Relaxed surfaces of YB (R-3m)

Miller indices refer to the conventional cell with roughly a = 3.3 Å, c = 21.4 Å. A slab's termination, or an adsorbate's site, needn't be the most stable one. Unless it was free, the lattice is the bulk crystal's, which may come from another functional.

A (0001) slab (4 B and 4 Y atoms), relaxed in RPBE:
8
Lattice="3.3391 0 0 -1.6695 2.8917 0 0 0 26.0995" pbc="T T F"
Y 0 0 7.574
B 1.67 0.964 9.453
B 0 1.928 9.458
Y 0 0 11.332
Y 0 1.928 14.768
B 0 0 16.641
B 1.67 0.964 16.646
Y 0 1.928 18.526

A (0001) slab with N added as an adsorbate (12 B, 1 N and 12 Y atoms), relaxed in RPBE with the first 15 atoms held:
25
Lattice="0 5.7834 0 -5.0086 2.8917 0 0 0 26.0995" pbc="T T F"
Y 0 0 6.324
Y -1.67 2.892 6.324
Y -3.339 5.783 6.324
B -1.67 0.964 8.203
B -3.339 1.928 8.208
B 0 1.928 8.208
B -3.339 3.856 8.203
B 0 3.856 8.203
B -1.67 4.82 8.208
Y 0 0 10.082
Y -1.67 2.892 10.082
Y -3.339 5.783 10.082
Y -3.339 1.928 13.518
Y 0 1.928 13.518
Y -1.67 4.82 13.518
B 0 0.002 15.285
B -1.667 2.89 15.377
B -3.34 3.852 15.355
B 0 3.861 15.355
B -3.341 5.782 15.377
B -1.669 6.744 15.355
Y -3.369 1.945 17.307
Y 0 1.892 17.307
Y -1.639 4.836 17.307
N 0 0 18.355

A (0001) slab with H added as an adsorbate (12 B, 1 H and 12 Y atoms), relaxed in RPBE with the first 15 atoms held:
25
Lattice="0 5.7834 0 -5.0086 2.8917 0 0 0 26.0995" pbc="T T F"
Y 0 0 6.324
Y -1.67 2.892 6.324
Y -3.339 5.783 6.324
B -1.67 0.964 8.203
B -3.339 1.928 8.208
B 0 1.928 8.208
B -3.339 3.856 8.203
B 0 3.856 8.203
B -1.67 4.82 8.208
Y 0 0 10.082
Y -1.67 2.892 10.082
Y -3.339 5.783 10.082
Y -3.339 1.928 13.518
Y 0 1.928 13.518
Y -1.67 4.82 13.518
B 0 0 15.377
B -1.677 0.968 15.39
B -1.67 2.892 15.387
B 0 3.847 15.39
B -3.332 3.86 15.39
B -3.339 5.783 15.387
Y 0 1.864 17.275
Y -3.394 1.96 17.275
Y -1.614 4.851 17.275
H 0 0 18.563

A (0001) slab with OH added as an adsorbate (12 B, 1 H, 1 O and 12 Y atoms), relaxed in RPBE with the first 15 atoms held:
26
Lattice="0 5.7834 0 -5.0086 2.8917 0 0 0 26.0995" pbc="T T F"
Y 0 0 6.324
Y -1.67 2.892 6.324
Y -3.339 5.783 6.324
B -1.67 0.964 8.203
B -3.339 1.928 8.208
B 0 1.928 8.208
B -3.339 3.856 8.203
B 0 3.856 8.203
B -1.67 4.82 8.208
Y 0 0 10.082
Y -1.67 2.892 10.082
Y -3.339 5.783 10.082
Y -3.339 1.928 13.518
Y 0 1.928 13.518
Y -1.67 4.82 13.518
B -1.674 0.966 15.393
B -5.008 2.891 15.378
B -1.668 2.892 15.387
B -3.333 3.858 15.392
B -3.338 5.782 15.387
B -5.008 6.74 15.392
Y -3.388 1.956 17.265
Y -5.006 4.761 17.268
Y -1.618 4.847 17.268
O -5.006 2.891 18.738
H -0.008 0.004 19.707

A (0001) slab (4 B and 4 Y atoms), relaxed in r2SCAN+rVV10:
8
Lattice="3.3403 0 0 -1.6701 2.8927 0 0 0 26.1057" pbc="T T F"
Y 0 0 7.649
B 1.67 0.964 9.518
B 0 1.928 9.525
Y 0 0 11.392
Y 0 1.928 14.714
B 0 0 16.581
B 1.67 0.964 16.587
Y 0 1.928 18.457

A (01-12) slab (12 B and 12 Y atoms), relaxed in r2SCAN+rVV10:
24
Lattice="3.3403 0 0 0 7.3239 0 0 0 31.0591" pbc="T T F"
Y 0 1.241 7.308
B 1.67 7.206 8.439
B 0 6.915 9.222
Y 1.67 4.866 9.315
Y 1.67 1.206 10.484
B 0 6.366 10.927
B 1.67 6.084 11.82
Y 0 4.068 12.223
Y 0 0.304 13.251
B 1.67 5.582 13.688
B 0 5.292 14.604
Y 1.67 3.235 15.01
Y 1.67 6.843 16.05
B 0 4.786 16.455
B 1.67 4.496 17.371
Y 0 2.449 17.808
Y 0 6.01 18.836
B 1.67 3.993 19.239
B 0 3.711 20.132
Y 1.67 1.548 20.575
Y 1.67 5.212 21.744
B 0 3.162 21.838
B 1.67 2.872 22.62
Y 0 1.512 23.751

A (0 1 -1 11) slab (14 B and 14 Y atoms), relaxed in r2SCAN+rVV10:
28
Lattice="3.3403 0 0 1.6701 12.7446 0 0 0 26.4314" pbc="T T F"
Y 3.34 10.963 7.753
B 1.67 0.572 8.624
Y 3.34 2.387 8.818
B 1.67 12.564 8.989
Y 1.67 8.35 9.2
B 1.67 10.949 9.839
B 3.34 10.115 10.295
Y 3.34 5.849 10.855
Y 1.67 0.043 11.008
B 3.34 8.487 11.325
B 1.67 7.701 11.859
Y 1.67 3.525 12.441
Y 1.67 10.301 12.362
B 1.67 6.137 12.941
B 3.34 5.328 13.49
Y 3.34 7.94 13.99
Y 3.34 1.164 14.07
B 3.34 3.764 14.572
B 1.67 2.978 15.107
Y 3.34 11.421 15.424
Y 1.67 5.616 15.576
B 1.67 1.35 16.137
B 3.34 0.516 16.592
Y 3.34 3.115 17.231
B 1.67 11.646 17.443
Y 1.67 9.078 17.613
B 3.34 10.893 17.807
Y 1.67 0.502 18.679

A (1 0 -1 10) slab (14 B and 14 Y atoms), relaxed in r2SCAN+rVV10:
28
Lattice="3.3403 0 0 0 11.954 0 0 0 26.8658" pbc="T T F"
Y 0 0.848 7.736
B 0 10.414 8.505
Y 1.67 8.582 8.619
B 1.67 11.149 8.9
Y 1.67 3.417 9.283
B 1.67 0.776 9.823
B 0 1.591 10.309
Y 0 10.851 10.91
Y 0 5.828 11.063
B 0 3.16 11.387
B 1.67 3.912 11.97
Y 1.67 1.298 12.386
Y 1.67 8.066 12.806
B 1.67 5.453 13.124
B 0 6.214 13.742
Y 0 3.601 14.06
Y 0 10.369 14.479
B 0 7.755 14.896
B 1.67 8.507 15.479
Y 1.67 5.839 15.803
Y 1.67 0.816 15.956
B 1.67 10.076 16.557
B 0 10.891 17.043
Y 0 8.25 17.583
B 0 0.517 17.966
Y 0 3.085 18.246
B 1.67 1.253 18.361
Y 1.67 10.819 19.13

A (01-18) slab (14 B and 14 Y atoms), relaxed in r2SCAN+rVV10:
28
Lattice="3.3403 0 0 0 10.4607 0 0 0 27.8273" pbc="T T F"
Y 0 2.876 7.704
Y 1.67 7.152 8.136
B 0 5.334 8.214
B 1.67 4.64 8.684
Y 1.67 0.498 9.534
B 1.67 3.176 9.78
B 0 2.415 10.342
Y 0 5.164 10.649
Y 0 8.759 11.515
B 0 0.981 11.59
B 1.67 0.267 12.228
Y 1.67 2.933 12.397
Y 1.67 6.683 13.561
B 1.67 9.335 13.583
B 0 8.632 14.244
Y 0 0.824 14.267
Y 0 4.573 15.43
B 0 7.24 15.6
B 1.67 6.526 16.237
Y 1.67 9.208 16.312
Y 1.67 2.343 17.178
B 1.67 5.092 17.485
B 0 4.331 18.047
Y 0 7.008 18.293
B 0 2.867 19.144
B 1.67 2.173 19.613
Y 0 0.355 19.692
Y 1.67 4.631 20.124

A (10-17) slab (14 B and 14 Y atoms), relaxed in r2SCAN+rVV10:
28
Lattice="3.3403 0 0 -1.6701 9.7714 0 0 0 28.5648" pbc="T T F"
Y 1.67 2.917 7.792
Y 1.67 8.357 7.858
B 1.67 0.408 8.071
B 0 1.054 8.594
B 0 2.42 9.819
Y 0 5.098 9.806
Y 1.67 0.367 10.512
B 1.67 3.118 10.461
B 1.67 4.461 11.811
Y 1.67 7.116 11.946
Y 0 2.434 12.47
B 0 5.1 12.518
B 0 6.45 13.921
Y 0 9.113 14.038
Y 1.67 4.435 14.526
B 1.67 7.098 14.643
B 1.67 8.448 16.047
Y 0 1.342 16.095
Y 0 6.432 16.619
B 0 9.088 16.754
B 1.67 0.659 18.104
Y 1.67 3.41 18.053
B 0 1.357 18.746
Y 1.67 8.451 18.759
B 0 2.723 19.971
B 1.67 3.368 20.494
Y 0 5.191 20.707
Y 1.67 0.86 20.773

A (2 1 -3 16) slab (26 B and 26 Y atoms), relaxed in r2SCAN+rVV10:
52
Lattice="8.8375 0 0 3.7875 9.161 0 0 0 26.9565" pbc="T T F"
Y 8.862 0.975 7.731
Y 5.702 2.205 8.506
Y 7.014 7.351 8.686
B 8.953 8.966 8.687
B 10.584 9.139 8.774
Y 2.485 2.796 9.326
B 1.923 0.254 9.352
B 3.798 0.524 9.548
Y 3.716 7.638 9.754
B 7.602 0.962 10.052
Y 8.219 3.52 10.144
B 0.65 1.146 10.301
B 4.405 1.66 10.853
Y 5.062 4.24 11
Y 9.482 8.369 10.984
B 6.335 1.893 11.133
B 1.268 2.324 11.657
Y 6.315 9.028 11.738
B 3.149 2.553 11.948
Y 10.738 4.896 11.886
B 6.945 3.039 12.496
Y 8.212 0.63 12.559
Y 7.579 5.602 12.693
B 8.834 3.243 12.78
B 3.787 3.715 13.333
Y 5.074 1.348 13.422
Y 4.394 6.308 13.534
B 5.681 3.941 13.624
B 9.472 4.413 14.177
Y 1.889 2.053 14.263
Y 10.094 7.025 14.398
B 2.524 4.617 14.46
B 6.32 5.103 15.009
Y 7.568 2.759 15.07
Y 6.942 7.788 15.218
B 8.2 5.331 15.299
B 3.134 5.763 15.824
Y 4.407 3.415 15.956
Y 3.775 8.447 15.972
B 5.064 5.996 16.104
B 8.819 6.51 16.656
Y 10.087 4.136 16.812
B 10.704 6.693 16.905
Y 5.753 0.017 17.202
B 5.671 7.132 17.409
Y 6.983 4.859 17.631
B 7.546 7.402 17.605
B 11.509 7.677 18.182
Y 2.455 0.304 18.27
B 4.303 7.85 18.269
Y 3.767 5.45 18.45
Y 9.444 6.681 19.226

A (1 2 -3 17) slab (26 B and 26 Y atoms), relaxed in r2SCAN+rVV10:
52
Lattice="8.8375 0 0 3.1562 9.3972 0 0 0 26.8086" pbc="T T F"
Y 5.704 5.643 7.763
Y 2.559 4.387 8.494
B 3.642 6.598 8.841
B 10.84 6.77 8.761
Y 8.897 8.369 8.783
Y 8.16 3.769 9.281
B 7.604 6.302 9.414
B 9.485 6.01 9.582
Y 5.623 8.037 9.893
Y 5.064 2.999 10.091
B 4.45 5.553 10.088
B 6.336 5.351 10.323
Y 1.872 2.281 10.942
B 10.092 4.85 10.856
B 3.187 4.58 11.123
Y 2.564 7.3 11.064
B 6.957 4.148 11.658
Y 7.557 1.542 11.751
Y 8.221 6.579 11.8
B 8.816 3.885 11.919
Y 4.431 0.817 12.514
B 3.789 3.405 12.466
Y 5.05 5.795 12.606
B 5.684 3.173 12.728
B 9.451 2.693 13.265
Y 1.29 0.09 13.385
Y 1.866 5.06 13.424
B 2.542 2.457 13.543
B 6.31 1.977 14.081
Y 10.1 8.752 14.203
B 8.205 1.745 14.342
Y 7.563 4.333 14.295
B 3.178 1.265 14.889
Y 6.929 7.968 15.009
Y 4.437 3.608 15.058
B 5.037 1.002 15.15
B 8.807 0.57 15.685
Y 3.748 7.247 15.744
Y 1.284 2.869 15.867
B 1.901 0.3 15.953
B 8.814 9.196 16.486
Y 6.93 2.151 16.718
B 10.7 8.994 16.721
Y 9.527 6.51 16.916
B 5.665 8.537 17.226
B 7.546 8.245 17.395
Y 3.833 1.381 17.527
Y 6.253 6.178 18.025
B 4.31 7.778 18.048
B 2.67 7.949 17.968
Y 0.597 0.763 18.314
Y 9.446 8.904 19.045

A (01-15) slab (14 B and 14 Y atoms), relaxed in r2SCAN+rVV10:
28
Lattice="3.3403 0 0 1.6701 8.5537 0 0 0 30.419" pbc="T T F"
Y 3.34 5.109 7.662
B 1.67 3.324 8.104
Y 1.67 0.782 8.154
B 3.34 2.74 8.697
B 3.34 1.566 10.108
Y 1.67 3.703 10.507
Y 1.67 7.478 10.486
B 1.67 0.966 10.843
B 3.34 8.424 12.42
Y 3.34 1.95 12.729
Y 3.34 5.802 12.98
B 1.67 7.871 13.189
B 1.67 6.796 14.814
Y 1.67 0.306 15.085
Y 1.67 4.158 15.334
B 3.34 6.223 15.605
B 3.34 5.148 17.23
Y 1.67 7.217 17.439
Y 3.34 2.515 17.69
B 1.67 4.595 17.999
B 1.67 3.499 19.576
Y 1.67 0.762 19.912
Y 3.34 5.541 19.933
B 3.34 2.899 20.311
B 3.34 1.725 21.722
B 1.67 1.141 22.315
Y 1.67 3.683 22.265
Y 1.67 7.909 22.757

A (02-27) slab (16 B and 16 Y atoms), relaxed in r2SCAN+rVV10:
32
Lattice="3.3403 0 0 1.6701 15.6602 0 0 0 25.4341" pbc="T T F"
Y 3.34 1.295 7.317
B 3.34 15.38 8.137
Y 3.34 12.92 8.565
Y 3.34 8.686 8.666
B 1.67 14.935 8.846
B 1.67 7.014 9.394
Y 1.67 4.505 9.795
B 3.34 6.528 10.09
Y 1.67 0.576 10.412
B 1.67 14.035 10.4
Y 1.67 11.491 11.15
B 3.34 13.567 11.205
B 3.34 5.633 11.687
Y 1.67 7.762 11.699
Y 3.34 3.125 12.502
B 1.67 5.183 12.505
B 3.34 12.696 12.929
Y 1.67 14.754 12.932
Y 3.34 10.118 13.735
B 1.67 12.247 13.747
B 1.67 4.313 14.229
Y 3.34 6.388 14.284
Y 1.67 1.644 15.022
B 3.34 3.845 15.034
B 1.67 11.352 15.344
Y 3.34 13.374 15.639
B 3.34 10.865 16.04
B 3.34 2.945 16.588
Y 1.67 9.194 16.768
Y 1.67 4.959 16.869
B 1.67 2.5 17.297
Y 3.34 0.925 18.117

A (10-11) slab (12 B and 12 Y atoms), relaxed in r2SCAN+rVV10:
24
Lattice="3.3403 0 0 -1.6701 7.131 0 0 0 31.9913" pbc="T T F"
Y 0 5.135 7.506
B 1.67 6.382 8.737
B 0 6.614 9.543
Y 0 1.518 9.778
Y 1.67 4.91 10.667
B 0 7.037 11.282
B 0 0.078 12.207
Y 1.67 2.076 12.786
Y 0 5.564 13.484
B 0 0.455 14.101
B 1.67 0.602 15.051
Y 0 2.625 15.661
Y 1.67 6.071 16.33
B 1.67 0.963 16.94
B 0 1.11 17.89
Y 1.67 3.131 18.508
Y 0 6.62 19.205
B 0 1.487 19.785
B 1.67 1.659 20.709
Y 0 3.786 21.325
Y 0 0.046 22.214
B 1.67 2.081 22.448
B 0 2.314 23.254
Y 1.67 3.561 24.485

A (10-14) slab (12 B and 12 Y atoms), relaxed in r2SCAN+rVV10:
24
Lattice="3.3403 0 0 0 8.0497 0 0 0 28.8538" pbc="T T F"
Y 1.67 2.344 7.525
B 0 4.048 8.157
Y 0 6.568 8.378
B 1.67 4.574 8.801
B 1.67 5.617 10.291
Y 0 3.475 10.518
Y 1.67 0.127 10.918
B 0 6.126 11.09
B 0 7.122 12.733
Y 1.67 5.013 12.872
Y 0 1.614 13.506
B 1.67 7.567 13.583
B 1.67 0.483 15.271
Y 0 6.435 15.348
Y 1.67 3.037 15.982
B 0 0.928 16.121
B 0 1.923 17.764
Y 1.67 7.922 17.936
Y 0 4.575 18.336
B 1.67 2.432 18.563
B 1.67 3.475 20.053
Y 0 1.482 20.476
B 0 4.001 20.696
Y 1.67 5.705 21.329

A (2 1 -3 13) slab (24 B and 24 Y atoms), relaxed in r2SCAN+rVV10:
48
Lattice="8.7152 0 0 1.9203 8.6263 0 0 0 26.464" pbc="T T F"
Y 2.991 8.342 7.677
Y 8.162 5.852 8.403
B 9.363 3.613 8.525
B 9.155 1.989 8.6
Y 2.882 2.572 8.584
B 1.692 6.708 9.212
Y 7.161 0.418 9.448
B 1.535 4.821 9.437
Y 4.046 5.608 9.456
B 1.087 1.017 9.975
B 2.739 7.777 10.248
Y 5.338 8.467 10.316
Y 8.42 3.276 10.741
B 2.375 4.01 10.848
B 2.15 2.077 11.16
Y 4.694 2.842 11.293
Y 9.675 6.253 11.555
B 3.631 6.946 11.728
B 3.417 5.075 12.037
Y 5.991 5.791 12.17
Y 0.368 0.556 12.441
B 2.996 1.264 12.63
B 4.685 8.011 12.927
Y 5.351 0.116 13.069
Y 1.69 3.49 13.395
B 4.276 4.222 13.537
B 4.045 2.342 13.833
Y 6.673 3.05 14.023
Y 2.971 6.441 14.294
B 5.544 7.157 14.427
B 5.33 5.286 14.736
Y 8.002 5.979 14.909
Y 2.347 0.764 15.171
B 4.891 1.529 15.304
B 6.586 8.223 15.616
Y 7.337 0.33 15.723
Y 3.624 3.766 16.148
B 6.222 4.455 16.216
B 5.954 2.589 16.489
Y 8.596 3.188 17.016
Y 4.915 6.624 17.008
B 7.427 7.412 17.027
B 7.27 5.525 17.252
Y 4.159 1.035 17.88
B 6.602 1.617 17.864
B 8.314 8.62 17.939
Y 9.515 6.381 18.061
Y 5.97 3.891 18.787

A (21-31) slab (20 B and 20 Y atoms), relaxed in r2SCAN+rVV10:
40
Lattice="7.3239 0 0 -2.2851 8.537 0 0 0 26.0264" pbc="T T F"
Y 4.628 5.168 7.431
Y 1.222 0.313 8.263
B 6.04 3.453 8.398
B 6.562 1.903 8.59
Y 3.135 8.049 8.674
B 5.281 6.613 9.254
Y 0.932 3.573 9.461
B 5.833 4.802 9.568
Y 4.466 2.465 9.963
B 6.908 1.179 10.201
B 5.141 7.886 10.527
Y 0.15 6.604 10.558
Y 3.812 5.601 10.988
B -1.097 4.281 11.23
B -0.591 2.431 11.604
Y 1.714 1.119 11.698
Y 5.461 0.147 12.125
B -1.801 7.349 12.295
B -1.294 5.548 12.649
Y 1.024 4.19 12.807
Y 4.777 3.244 13.219
B -0.23 1.886 13.377
B 0.277 0.084 13.731
Y 0.339 7.287 13.901
Y 4.087 6.315 14.329
B -0.933 5.003 14.423
B -0.427 3.152 14.797
Y 1.989 1.832 15.038
Y 5.65 0.829 15.468
B -1.626 8.084 15.5
B -1.107 6.255 15.826
Y 1.334 4.969 16.064
B -0.032 2.631 16.458
Y 4.868 3.86 16.565
B 0.519 0.821 16.773
B -0.762 5.531 17.436
Y 0.381 7.922 17.353
B -0.239 3.981 17.628
Y 4.578 7.121 17.764
Y 1.173 2.266 18.595

A (1 1 -2 12) slab (18 B and 18 Y atoms), relaxed in r2SCAN+rVV10:
36
Lattice="5.7855 0 0 1.9285 9.7237 0 0 0 27.5781" pbc="T T F"
Y 3.845 4.665 7.763
Y 0.961 3.095 8.882
B 1.811 5.474 9.118
B 5.882 5.469 9.121
Y 3.833 7.047 9.865
Y 3.841 2.034 10.042
B 2.872 4.487 10.218
B 4.828 4.486 10.212
Y 0.947 0.874 11.329
B 1.926 3.349 11.403
B 5.776 3.36 11.403
Y 6.745 5.939 11.469
Y 5.771 9.468 12.501
B 2.89 2.241 12.596
B 4.807 2.23 12.586
Y 3.846 4.793 12.629
Y 2.926 8.319 13.67
B 1.947 1.09 13.785
B 5.767 1.087 13.793
Y 0.931 3.581 13.908
Y 5.796 7.108 14.949
B 4.835 9.671 14.992
B 6.753 9.66 14.982
Y 3.872 2.432 15.077
Y 2.897 5.962 16.11
Y 0.982 1.303 16.249
B 3.867 8.541 16.175
B 1.931 8.552 16.175
B 4.814 7.415 17.366
B 6.771 7.414 17.36
Y 3.873 0.142 17.537
Y 5.809 4.853 17.714
B 2.046 6.426 18.46
B 3.76 6.432 18.457
Y 2.896 8.805 18.696
Y 5.798 7.235 19.816

A (11-29) slab (32 B and 32 Y atoms), relaxed in r2SCAN+rVV10:
64
Lattice="8.7152 0 0 1.2802 11.5 0 0 0 26.2134" pbc="T T F"
Y 3.393 0.59 7.949
Y 4.678 6.291 7.966
B 5.76 1.142 8.133
B 6.867 11.035 8.111
Y 7.932 8.794 8.2
Y 7.347 3.085 8.26
B 5.068 2.354 9.202
B 5.915 9.998 9.224
Y 2.784 3.648 9.3
B 5.325 4.18 9.283
B 5.74 8.185 9.288
Y 3.402 9.268 9.312
Y 7.143 6.001 10.044
Y 6.563 0.207 10.238
B 4.028 1.515 10.44
B 4.495 5.306 10.439
B 5.07 11.051 10.438
B 4.735 7.249 10.457
Y 1.489 0.841 10.627
Y 2.156 6.581 10.576
Y 5.827 3.216 11.525
Y 6.452 8.975 11.554
B 3.162 2.579 11.762
B 3.392 4.488 11.773
B 3.808 8.299 11.771
B 4.023 10.224 11.771
Y 0.807 3.78 11.977
Y 1.466 9.507 11.991
Y 4.459 0.498 12.849
Y 5.132 6.23 12.862
B 2.091 1.704 13.116
B 2.538 5.542 13.097
B 2.75 7.443 13.113
B 3.159 11.304 13.101
Y 8.212 1.017 13.351
Y 8.884 6.748 13.364
Y 3.821 3.467 14.237
Y 4.442 9.24 14.222
B 1.236 2.758 14.44
B 1.885 8.523 14.442
B 2.101 10.447 14.443
B 1.466 4.668 14.451
Y 7.516 4.031 14.688
Y 8.171 9.772 14.66
Y 2.472 0.666 15.637
Y 3.14 6.406 15.587
B 8.848 1.94 15.775
B 9.315 5.732 15.773
B 9.554 7.695 15.776
B 9.889 11.498 15.756
Y 6.78 7.039 15.975
Y 6.201 1.245 16.17
B 8.019 3.066 16.93
Y 1.845 3.599 16.913
Y 2.507 9.478 16.901
B 8.884 10.561 16.926
B 8.276 4.892 17.011
B 8.709 8.749 16.989
Y 5.996 4.162 17.954
Y 6.692 9.953 18.013
B 7.584 6.105 18.081
B 7.757 7.711 18.103
Y 8.665 0.955 18.248
Y 1.235 6.656 18.264

A (13-47) slab (28 B and 28 Y atoms), relaxed in r2SCAN+rVV10:
56
Lattice="7.3239 0 0 0.7617 12.0194 0 0 0 25.9752" pbc="T T F"
Y 2.007 11.858 7.365
Y 1.239 3.207 8.01
Y 6.002 6.517 8.117
B 7.817 10.096 8.202
B 7.562 8.5 8.498
B 7.214 1.31 8.778
Y 1.868 6.455 9.048
Y 5.509 9.852 9.019
B 7.629 11.572 9.186
B 7.227 4.655 9.464
Y 4.843 1.121 9.601
B 6.91 2.754 9.891
B 7.11 7.885 10.127
Y 1.945 9.621 10.084
Y 4.841 4.345 10.424
B 6.872 6.036 10.587
Y 1.197 0.825 10.783
B 7.074 11.157 10.854
Y 4.782 7.531 11.276
B 6.799 9.285 11.375
Y 1.155 4.097 11.534
B 6.351 2.378 11.561
B 6.06 0.547 12.074
Y 4.778 10.836 12.114
B 6.338 5.61 12.345
Y 1.057 7.351 12.348
B 6.062 3.813 12.819
Y 4.04 2.069 12.85
Y 0.999 10.608 13.125
B 6.301 8.863 13.156
Y 3.982 5.325 13.628
B 6.025 7.067 13.63
B 5.541 0.11 13.901
Y 0.261 1.84 13.861
Y 3.884 8.58 14.441
B 6.012 10.298 14.414
B 5.564 3.391 14.601
Y 7.581 5.145 14.699
B 5.289 1.519 15.121
Y 3.841 11.852 15.192
B 5.491 6.641 15.388
Y 7.522 8.332 15.551
B 5.252 4.791 15.848
Y 3.094 3.056 15.891
B 5.453 9.923 16.084
Y 7.52 11.555 16.374
B 5.136 8.021 16.511
B 4.733 1.105 16.789
Y 3.171 6.221 16.927
Y 6.853 2.825 16.957
B 5.148 11.366 17.197
B 4.801 4.176 17.477
B 4.545 2.581 17.773
Y 6.361 6.159 17.858
Y 3.8 9.469 17.965
Y 3.032 0.819 18.611

A (12-35) slab (20 B and 20 Y atoms), relaxed in r2SCAN+rVV10:
40
Lattice="7.3239 0 0 0.7617 8.8046 0 0 0 25.175" pbc="T T F"
Y 0.423 0.599 7.401
Y 5.243 3.934 7.748
B 7.079 7.506 8.124
B 6.812 5.888 8.287
Y 1.104 3.769 8.65
B 6.454 1.959 8.941
Y 4.76 7.195 8.907
B 6.115 0.079 9.229
Y 4.062 1.57 9.851
B 6.361 5.126 9.859
Y 1.186 6.852 9.978
B 6.105 3.243 10.169
Y 0.396 1.221 10.944
B 6.33 8.336 10.859
Y 4.03 4.689 10.976
B 6.054 6.412 11.222
B 5.569 2.665 11.888
Y 7.626 4.398 12.033
Y 4.02 7.877 12.097
B 5.291 0.835 12.22
B 5.549 5.831 12.955
Y 3.214 2.268 13.142
Y 7.581 7.593 13.078
B 5.271 4.001 13.287
B 4.785 0.253 13.953
Y 6.809 1.977 14.199
Y 3.119 5.444 14.231
B 5.271 7.134 14.316
B 4.734 3.422 15.006
Y 3.092 8.618 15.197
B 4.478 1.539 15.316
Y 6.777 5.096 15.324
B 4.724 6.587 15.946
B 4.385 4.706 16.234
Y 6.841 8.275 16.268
Y 2.412 2.896 16.525
B 4.027 0.777 16.888
B 4.522 7.964 17.051
Y 5.597 2.731 17.427
Y 3.093 6.067 17.774

A (21-34) slab (20 B and 20 Y atoms), relaxed in r2SCAN+rVV10:
40
Lattice="7.3239 0 0 1.5234 8.7052 0 0 0 25.2992" pbc="T T F"
Y 6.62 8.428 7.485
Y 1.152 2.363 7.81
B 7.515 6.25 8.176
B 7.371 4.617 8.352
Y 5.342 2.916 8.696
Y 2.369 5.38 8.931
B 6.76 0.718 8.991
B 8.096 7.536 9.294
B 7.653 3.766 9.91
Y 3.142 8.463 9.948
Y 6.004 5.978 10.049
B 7.408 1.894 10.229
B 8.503 6.857 10.912
Y 5.362 0.355 11.016
Y 2.477 2.798 11.042
B 0.92 4.94 11.279
B 0.476 1.194 11.956
Y 6.239 3.396 12.082
Y 3.262 5.837 12.159
B 1.752 8.052 12.298
B 1.295 4.232 13.001
Y 7.108 6.447 13.14
Y 2.608 0.183 13.217
B 1.048 2.385 13.343
B 2.127 7.344 14.02
Y 6.371 0.78 14.258
Y 3.485 3.223 14.284
B 1.868 5.426 14.387
B 1.44 1.684 15.07
Y 4.367 6.305 15.25
Y 7.229 3.821 15.351
B 2.718 8.518 15.389
B 2.275 4.747 16.005
B 2.088 2.861 16.308
Y 8.002 6.904 16.369
Y 3.505 0.663 16.604
B 2.999 7.667 16.948
B 2.855 6.034 17.123
Y 0.372 1.216 17.489
Y 3.751 3.855 17.814

A (11-29) slab (16 B and 16 Y atoms), relaxed in r2SCAN+rVV10 with the first 12 atoms held:
32
Lattice="5.7855 0 0 -0.9642 8.6617 0 0 0 25.9255" pbc="T T F"
Y 1.928 5.357 11.464
B 2.893 2.855 11.737
B 0.964 2.875 11.752
Y 1.928 0.374 12.025
Y 4.821 4.391 12.826
B 0 1.889 13.099
B 3.857 1.909 13.114
Y 3.857 8.069 13.387
Y 1.928 3.425 14.188
B 0.964 0.943 14.476
B 2.893 0.923 14.462
Y 0.964 7.103 14.75
Y 4.818 3.26 7.892
B 4.016 5.541 8.089
B -0.173 5.554 8.081
Y 1.92 6.98 8.173
B 0.991 4.77 9.127
B 2.858 4.763 9.123
Y 1.923 2.292 9.329
Y 4.824 6.457 10.208
B 0.01 3.814 10.401
B 3.848 3.836 10.412
Y 4.782 1.373 10.622
Y 4.844 2.43 15.637
B -0.956 8.625 15.79
B 2.875 8.643 15.801
Y 3.845 6.083 16.252
Y 1.936 1.503 16.946
B 0.055 7.745 16.956
B 1.865 7.736 16.953
Y 0.959 5.724 18.079
Y 3.863 8.597 18.302

A (12-32) slab (20 B and 20 Y atoms), relaxed in r2SCAN+rVV10:
40
Lattice="8.0497 0 0 -3.8915 7.7981 0 0 0 25.792" pbc="T T F"
Y 7.233 0.415 7.313
Y 4.181 4.268 8.16
B 1.018 1.727 8.29
B 1.846 3.137 8.467
Y 1.26 5.703 8.501
B 3.661 6.653 9.131
B 0.478 0.487 9.441
Y 3.166 1.202 9.389
Y -0.38 3.045 9.794
B 2.327 3.785 10.078
B 3.257 5.446 10.4
Y -2.239 6.198 10.461
Y 6.367 0.177 10.873
B 0.938 0.935 11.112
B 1.879 2.607 11.479
Y 4.423 3.385 11.593
Y 1.114 5.137 11.968
B 3.696 5.908 12.182
B -3.415 7.527 12.536
Y 3.017 0.536 12.72
Y -0.245 2.279 13.072
B 2.295 3.086 13.256
B 3.234 4.704 13.61
Y -2.233 5.475 13.824
Y 2.508 7.228 14.199
B 0.893 0.207 14.313
B 1.834 1.879 14.68
Y 4.455 2.637 14.919
Y 1.12 4.414 15.331
B 3.674 5.167 15.392
B 4.603 6.827 15.714
Y -0.74 7.567 15.998
Y -0.394 1.612 16.403
B 2.294 2.328 16.351
B 3.27 3.959 16.661
Y -2.38 4.909 17.291
B -2.965 7.476 17.325
B 1.754 1.087 17.502
Y 2.749 6.344 17.632
Y 3.589 2.399 18.479

A (1 2 -3 14) slab (24 B and 24 Y atoms), relaxed in r2SCAN+rVV10:
48
Lattice="8.7152 0 0 0 8.8375 0 0 0 26.3536" pbc="T T F"
Y 7.519 8.814 7.714
Y 6.304 3.135 8.555
B 8.707 3.672 8.63
Y 1.643 5.602 8.57
B 8.557 2.038 8.7
B 8.313 6.91 9.305
Y 5.763 6.362 9.403
B 8.031 5.031 9.496
Y 1.369 0.071 9.614
B 7.635 1.23 10.034
Y 5.112 0.62 10.263
B 7.446 8.179 10.287
Y 0.713 3.112 10.886
B 6.982 4.421 10.872
B 6.737 2.503 11.163
Y 4.413 3.821 11.171
Y 0.076 6.293 11.659
B 6.351 7.567 11.732
B 6.113 5.703 12.013
Y 3.754 6.941 12.015
Y 8.09 0.632 12.526
B 5.695 1.897 12.604
Y 3.133 1.222 12.934
B 5.494 8.827 12.882
Y 7.403 3.828 13.42
B 5.043 5.061 13.472
B 4.841 3.153 13.749
Y 2.447 4.418 13.828
Y 6.783 6.947 14.339
B 4.424 8.184 14.34
B 4.185 6.32 14.622
Y 1.745 7.595 14.694
Y 6.123 1.229 15.183
B 3.8 2.547 15.191
B 3.555 0.629 15.482
Y 1.109 1.938 15.468
Y 5.424 4.43 16.091
B 3.091 5.709 16.066
B 2.902 3.82 16.32
Y 0.453 4.979 16.739
B 2.506 0.019 16.857
B 2.224 6.978 17.049
Y 4.774 7.525 16.951
B 1.83 1.378 17.723
B 1.98 3.012 17.654
Y 4.233 1.915 17.798
Y 0.178 8.285 17.783
Y 3.018 5.074 18.64
